Relaxed structures from a DFT study of the aqueous cleavage of the Si-N bond of SiH-NH at a corner of the cage Si4(NH)6, whose other corners bear H (a cluster model of silicon nitride) by HF with H3O⁺; 3 further explicit waters, its parts already together

They can include metastable forms and fragments. Learned potentials proposed many of the starting structures.

The reactants' complex (1 F, 20 H, 6 N, 4 O and 4 Si atoms, charge +1, singlet), relaxed in B3LYP-D4 in a continuum of water:
35
pbc="F F F"
N 1.42 1.247 -0.329
Si 0.047 2.164 -0.89
N -0.243 3.37 0.339
Si -0.395 2.818 1.948
N 0.922 1.804 2.343
Si 1.289 0.497 1.247
N -0.13 -0.499 1.182
Si -1.577 0.217 0.641
N -1.296 1.031 -0.855
N -1.841 1.602 1.865
F 0.448 -3.355 0.645
O 1.875 -0.94 -2.169
O -0.789 -1.197 -2.778
O -1.648 -3.23 -1.108
O 2.421 -2.942 -0.593
H 2.287 1.788 -0.43
H 0.219 2.771 -2.215
H -0.779 4.202 0.08
H -0.759 3.827 2.947
H 1.042 1.606 3.341
H 2.49 -0.254 1.634
H -0.005 -1.503 1
H -2.775 -0.627 0.656
H -2.138 1.394 -1.315
H -2.016 1.205 2.801
H 1.357 -3.173 0.096
H 1.779 -0.163 -1.569
H -2.706 2.109 1.622
H 0.947 -1.103 -2.476
H -1.004 -0.419 -2.22
H -1.11 -1.963 -2.245
H -1.801 -4.098 -1.51
H -0.914 -3.366 -0.472
H 3.142 -2.669 -0.003
H 2.24 -2.152 -1.209

The products' complex (1 F, 20 H, 6 N, 4 O and 4 Si atoms, charge +1, singlet), relaxed in B3LYP-D4 in a continuum of water:
35
pbc="F F F"
N -0.567 1.712 0.81
Si -1.996 1.019 1.531
N -2.079 -0.56 0.816
Si -0.827 -1.416 0.04
N 0.668 -0.685 0.371
Si 0.914 0.843 1.134
N 1.042 0.772 2.862
Si -0.199 0.926 4.029
N -1.715 1.006 3.238
N -1.089 -1.26 -1.781
F 0.022 2.297 4.893
O 2.872 -2.364 -0.753
O 1.436 -1.727 -3.021
O 1.66 0.969 -2.972
O -0.845 1.587 -2.004
H -0.483 2.713 1.012
H -3.232 1.771 1.251
H -2.943 -1.08 0.981
H -0.883 -2.871 0.245
H 1.503 -1.227 0.105
H 2.114 1.491 0.577
H 1.953 0.497 3.239
H -0.134 -0.111 5.073
H -2.536 0.957 3.845
H -0.265 -1.606 -2.323
H -1.189 -0.254 -2.033
H 2.739 -3.296 -0.526
H 2.412 -2.243 -1.617
H -0.788 1.764 -1.029
H 1.597 -2.106 -3.898
H 0.767 1.274 -2.681
H 1.58 -0.748 -3.111
H -1.922 -1.754 -2.123
H 1.831 1.435 -3.804
H -1.417 2.276 -2.374

An intermediate (1 F, 20 H, 6 N, 4 O and 4 Si atoms, charge +1, singlet), relaxed in B3LYP-D4 in a continuum of water:
35
pbc="F F F"
N -1.623 -1.37 0.004
Si -2.163 0.162 0.919
N -2.63 1.23 -0.337
Si -1.458 1.557 -1.565
N -0.849 0.103 -2.272
Si -0.247 -1.093 -1.21
N 1.046 -0.479 -0.258
Si 0.819 0.784 0.952
N -0.749 0.688 1.714
N -0.077 2.058 -0.582
F 1.672 -0.03 2.186
O 0.831 -2.177 3.672
O 3.096 0.339 -2.155
O 2.165 2.911 -2.326
O -0.861 -3.313 1.855
H -2.433 -1.768 -0.493
H -3.251 -0.225 1.823
H -3.62 1.263 -0.586
H -1.941 2.509 -2.574
H -1.193 -0.192 -3.187
H 0.052 -2.381 -1.844
H 1.62 -1.234 0.13
H 1.706 1.951 1.046
H -0.707 0.437 2.704
H -0.306 2.884 -0.019
H 1.144 -1.372 3.211
H 0.728 2.334 -1.175
H 0.371 -1.852 4.462
H -0.246 -2.929 2.53
H 2.43 0.047 -1.49
H 3.953 0.243 -1.713
H 1.843 3.057 -3.229
H 2.576 2.013 -2.343
H -1.328 -2.111 0.699
H -0.371 -4.045 1.451
